Relaxed point defects in BaSrAu4O8 (I-4)

Each is one defect in a periodic cell, named by the atoms that it adds and removes. Nearby atoms may have rearranged, and its site needn't be the most stable one. Unless it was free, the lattice is the bulk crystal's, which may come from another functional.

Au in place of one O atom (Au21Ba5O39Sr5, charge +1), loosely relaxed in r2SCAN:
70
Lattice="0 0 -10.2397 9.5097 3.1699 -5.1199 3.1699 -9.5097 -5.1199" pbc="T T T"
Au 11.099 -6.379 -19.188
O 10.499 -4.621 -18.392
Au 9.454 -1.634 -16.674
Au 9.51 -4.746 -16.645
O 11.231 -4.073 -15.852
O 7.677 -2.364 -15.929
Ba 6.391 -6.566 -15.223
O 8.615 -4.946 -14.861
O 10.289 -1.461 -14.86
O 4.024 -7.784 -14.813
O 8.634 1.414 -14.84
Au 7.919 -3.227 -14.095
Au 11.093 -3.128 -14.084
Au 4.628 -3.031 -13.914
O 11.705 -4.858 -13.257
O 7.345 -1.465 -13.283
O 7.437 -7.826 -13.166
O 5.238 -4.827 -13.22
Sr 3.159 -6.361 -12.762
Sr 9.554 -6.342 -12.773
Sr 9.495 0.011 -12.796
O 8.071 -4.188 -12.365
O 11.045 -2.07 -12.382
O 4.645 -8.48 -12.3
O 1.715 -4.228 -12.309
O 8.033 2.154 -12.322
O 4.51 -2.035 -12.181
Au 6.394 -7.926 -11.464
Au 6.328 -4.772 -11.545
Au 6.345 -1.531 -11.542
Au 6.289 1.583 -11.501
O 8.086 -0.894 -10.769
O 8.114 -7.237 -10.698
O 10.957 -5.496 -10.748
O 4.635 -5.45 -10.708
O 1.732 -0.884 -10.699
O 4.6 0.841 -10.71
Ba 9.67 -3.156 -10.347
Ba 3.1 -3.209 -10.178
O 7.38 -4.625 -9.851
O 5.383 -1.707 -9.807
O 5.442 -8.084 -9.706
O 7.203 1.757 -9.723
Au 7.946 0.054 -8.99
Au 4.824 -6.349 -8.924
Au 7.927 -6.312 -8.936
Au 1.568 0.019 -8.912
Au 4.772 -0.044 -8.916
Sr 6.594 -3.018 -8.253
O 8.631 -1.693 -8.252
O 4.374 -4.558 -8.119
O 2.158 -1.729 -8.101
O 4.912 -7.311 -7.16
O 7.731 -5.274 -7.208
O 4.904 -1.075 -7.202
O 7.815 1 -7.227
Au 3.158 -7.93 -6.382
Au 3.349 -4.704 -6.396
Au 3.136 -1.597 -6.354
Au 9.547 1.579 -6.381
Au 5.665 -3.796 -5.775
O 1.427 -2.305 -5.584
Ba 0.002 -0.006 -5.107
Ba 6.337 -0.003 -5.116
O 2.399 -4.908 -4.621
O 3.992 -1.33 -4.539
Au 1.62 -3.229 -3.818
O 1.017 -1.486 -3.002
O 5.273 1.452 -2.98
Sr 3.111 0.041 -2.524

Au in place of one O atom (Au21Ba5O39Sr5, charge -1), loosely relaxed in r2SCAN:
70
Lattice="0 0 -10.2397 9.5097 3.1699 -5.1199 3.1699 -9.5097 -5.1199" pbc="T T T"
Au 11.104 -6.411 -19.168
O 10.593 -4.645 -18.328
Au 9.589 -4.737 -16.571
Au 9.523 -1.599 -16.604
O 7.826 -2.364 -15.861
O 11.404 -3.91 -15.792
Ba 12.648 -6.296 -15.343
Ba 6.242 -6.348 -15.231
O 3.997 -7.752 -14.831
O 8.605 -4.973 -14.824
O 10.416 -1.378 -14.808
O 8.668 1.394 -14.833
Au 7.971 -3.236 -14.058
Au 4.731 -3.096 -14.072
Au 11.134 -3.079 -14.023
O 7.228 -7.879 -13.358
O 5.237 -4.857 -13.26
O 11.644 -4.867 -13.241
O 7.453 -1.484 -13.213
O 5.372 1.231 -13.203
Sr 9.536 -6.421 -12.856
Sr 3.132 -6.316 -12.734
Sr 9.531 -0.001 -12.748
O 4.519 -8.448 -12.317
O 8.012 -4.166 -12.313
O 1.749 -4.137 -12.293
O 4.641 -2.11 -12.322
O 10.963 -2.124 -12.259
O 8.081 2.08 -12.314
Au 6.35 -8.04 -11.587
Au 6.173 -4.572 -11.52
Au 6.422 -1.582 -11.495
Au 6.349 1.424 -11.486
O 8.245 -7.743 -11.022
O 10.93 -5.499 -10.725
O 4.535 -5.414 -10.709
O 8.138 -0.906 -10.694
O 1.757 -0.84 -10.711
O 4.589 0.817 -10.711
Ba 9.56 -3.181 -10.188
Ba 3.177 -3.124 -10.196
Au 7.914 -6.04 -10.103
O 5.498 -8.105 -9.74
O 7.078 -4.225 -9.727
O 5.515 -1.776 -9.713
O 7.254 1.713 -9.692
Au 4.759 -0.096 -8.956
Au 4.813 -6.369 -8.948
Au 7.958 0.01 -8.911
Au 1.518 0.051 -8.928
O 4.216 -4.623 -8.111
O 2.114 -1.702 -8.121
O 8.545 -1.739 -8.106
Sr 6.349 -3.123 -7.644
Au 7.874 -6.125 -7.535
O 4.896 -7.36 -7.197
O 4.878 -1.082 -7.209
O 7.834 0.999 -7.178
Au 3.123 -7.939 -6.385
Au 3.221 -4.727 -6.368
Au 3.118 -1.598 -6.385
Au 9.569 1.606 -6.373
O 4.934 -4.014 -5.607
O 1.402 -2.266 -5.585
Ba 6.445 -0.123 -5.031
O 2.32 -4.885 -4.579
O 4.038 -1.395 -4.616
Au 1.609 -3.171 -3.806
O 1.032 -1.421 -3
Sr 3.209 0.035 -2.566

Sr in place of one Au atom (Au47Ba12O96Sr13, charge -1), loosely relaxed in r2SCAN:
168
Lattice="6.3398 -6.3398 10.2397 -6.3398 6.3398 10.2397 -6.3398 -12.6795 0" pbc="T T T"
O -5.466 -10.93 0.496
O -0.882 -1.761 0.511
O -4.135 -8.064 2.046
O -2.137 -4.63 2.09
Sr -6.326 -9.514 2.535
Sr -0.014 -3.173 2.567
O -4.88 -11.647 3.024
O -1.401 -7.345 3.023
O -4.867 -5.314 3.007
O -1.457 -1.025 3.025
Au -3.123 -11.086 3.841
Au -3.158 -7.945 3.797
Au -3.126 -4.73 3.836
Au -3.212 -1.592 3.835
O -4.875 -8.688 4.496
O -7.724 -10.372 4.573
O -1.411 -10.388 4.627
O -1.418 -4.03 4.621
O -4.932 -2.28 4.604
O 1.365 -2.325 4.625
Ba -6.347 -12.658 5.119
Ba -6.311 -6.362 5.082
Ba 0.008 -6.327 5.126
O -4.057 -11.28 5.628
O -8.668 -7.759 5.581
O -2.244 -7.763 5.58
O -4.043 -4.878 5.613
O 2.291 -4.916 5.636
O -2.313 -1.415 5.624
O -4.036 1.421 5.605
O -2.353 -14.092 5.676
Au -4.728 -9.485 6.317
Au -8.042 -9.49 6.377
Au -1.584 -9.465 6.399
Au -4.753 -3.175 6.393
Au 1.589 -3.204 6.411
Au -1.592 -3.119 6.406
O -5.114 -7.662 6.972
O -7.422 -11.23 7.206
O -1.039 -11.218 7.231
O 1.038 -7.786 7.214
O -7.355 -4.925 7.243
O -0.983 -4.858 7.223
O -5.34 -1.429 7.21
O 1.024 -1.439 7.209
Sr -3.203 -12.614 7.684
Sr -9.567 -6.412 7.66
Sr -3.148 -6.325 7.686
Sr 3.174 -6.33 7.685
Sr -3.189 0.006 7.679
O -8.447 -8.608 8.088
O -1.687 -8.474 8.142
O -1.712 -2.136 8.148
O -4.683 2.113 8.124
O -1.716 -14.792 8.158
O 1.712 -10.542 8.155
O -4.718 -10.307 8.174
O 1.758 -4.169 8.157
O -4.625 -4.12 8.153
O -8.053 -2.177 8.163
Au -6.42 -11.093 8.942
Au -6.423 1.551 8.949
Au 0.051 -14.253 8.964
Au -0.044 -11.107 8.965
Sr -6.345 -7.923 8.967
Au 0.062 -7.897 8.959
Au -6.342 -4.774 8.978
Au 0.005 -4.741 8.972
Au -6.305 -1.575 8.963
Au 0.043 -1.562 8.952
O 1.778 -13.589 9.739
O -4.591 -13.51 9.718
O -1.762 -11.79 9.741
O -10.962 -7.218 9.746
O 1.774 -7.195 9.738
O -7.966 -5.718 9.727
O 4.585 -5.466 9.737
O -4.594 -0.875 9.74
O -1.756 0.822 9.737
O -8.133 0.851 9.734
O -4.286 -7.042 9.786
O -1.69 -5.434 9.758
Ba -3.159 -15.819 10.242
Ba 3.16 -9.518 10.247
Ba -9.46 -3.259 10.231
Ba -3.151 -3.172 10.244
Ba -3.135 -9.44 10.265
Ba -3.23 3.141 10.271
O -0.86 -14.418 10.743
O -5.48 -10.89 10.715
O 0.864 -10.94 10.748
O -7.212 -1.765 10.744
O -0.848 -1.766 10.742
O -5.528 1.722 10.744
O -0.822 -8.073 10.756
O -5.436 -4.559 10.761
O 0.907 -4.57 10.754
O -7.391 -8.272 11.049
Au -1.577 -12.711 11.518
Au 1.594 -12.652 11.507
Au -4.776 -12.605 11.502
Au -1.54 -6.364 11.535
Au 4.766 -6.38 11.519
Au -11.118 -6.302 11.531
Au -4.685 -6.253 11.549
Au 1.59 -6.29 11.524
Au -1.566 -0.067 11.53
Au -7.905 -0.046 11.517
Au -4.78 0.029 11.524
Au -7.906 -6.456 11.63
O -4.222 -14.369 12.305
O -2.137 -10.958 12.338
O 2.148 -8.051 12.329
O -8.456 -4.617 12.332
O 4.2 -4.619 12.313
O -4.187 -1.719 12.338
O -10.574 -8.045 12.375
O -4.174 -8.03 12.361
O -2.145 -4.618 12.352
O -2.142 1.671 12.358
Sr 0.007 -9.511 12.811
Sr -6.333 -3.19 12.815
Sr 0.003 -3.176 12.8
Sr -6.372 -9.496 12.866
O -1.472 -13.717 13.245
O -4.885 -11.639 13.255
O -1.444 -7.369 13.276
O -4.914 -5.309 13.331
O 1.46 -5.31 13.269
O -1.452 -1.047 13.273
O -4.892 1.02 13.266
O -7.841 -7.281 13.434
Au -3.233 -14.273 14.049
Au -3.129 -11.081 14.077
Au -9.599 -7.929 14.13
Au -3.193 -7.938 14.099
Au -3.139 -4.739 14.099
Au 3.227 -4.732 14.061
Au -3.211 -1.599 14.086
Au -3.141 1.586 14.089
O 1.399 -2.296 14.842
O -7.784 -10.379 14.886
O -1.415 -10.396 14.869
O -4.908 -8.63 14.879
O -1.416 -4.029 14.86
O -4.92 -2.294 14.872
Ba -0.011 0.005 15.345
Ba -6.336 -6.333 15.416
Ba -0.005 -6.326 15.359
O -4.046 -11.269 15.856
O -2.28 -7.784 15.887
O -4.03 -4.921 15.889
O -2.303 -1.413 15.87
Au -4.733 -9.559 16.648
Au 1.561 -3.218 16.629
Au -1.613 -3.13 16.646
Au -7.956 -9.46 16.665
Au -1.587 -9.503 16.66
Au -4.737 -3.207 16.654
O -1.063 -4.894 17.447
O 0.954 -1.468 17.435
O -7.363 -11.219 17.455
O -5.301 -7.81 17.465
Sr -3.169 -6.365 17.931
O -4.623 -10.553 18.388
O -1.746 -2.156 18.395
Au -6.381 -11.11 19.198
Au 0.011 -1.584 19.201
